Relaxed structures: ZnTe/CdS on ZnTe(001)

Each layer is strained to the substrate's lattice, and an alloy is one quasirandom cell.

Bulk CdS, strained in its (001) plane (CdS), relaxed in r2SCAN+rVV10:
{"group": "I-4m2", "cell": {"a": 4.304, "c": 5.496}, "sites": [["Cd", "2a", 0, 0, 0], ["S", "2d", 0, 0.5, 0.75]]}

A superlattice of the two layers (6 Cd, 6 S, 6 Te and 6 Zn atoms), relaxed in r2SCAN:
24
Lattice="4.3042 0 0 0 4.3042 0 0 0 34.7888" pbc="T T T"
Zn 0 0 0.762
Te 2.152 0 2.266
Zn 2.152 2.152 3.781
Te 0 2.152 5.301
Zn 0 0 6.821
Te 2.152 0 8.343
Zn 2.152 2.152 9.866
Te 0 2.152 11.384
Zn 0 0 12.905
Te 2.152 0 14.426
Zn 2.152 2.152 15.951
Te 0 2.152 17.453
Cd 0 0 19.234
S 2.152 0 20.626
Cd 2.152 2.152 22.009
S 0 2.152 23.381
Cd 0 0 24.759
S 2.152 0 26.133
Cd 2.152 2.152 27.511
S 0 2.152 28.888
Cd 0 0 30.267
S 2.152 0 31.646
Cd 2.152 2.152 33.027
S 0 2.152 34.419
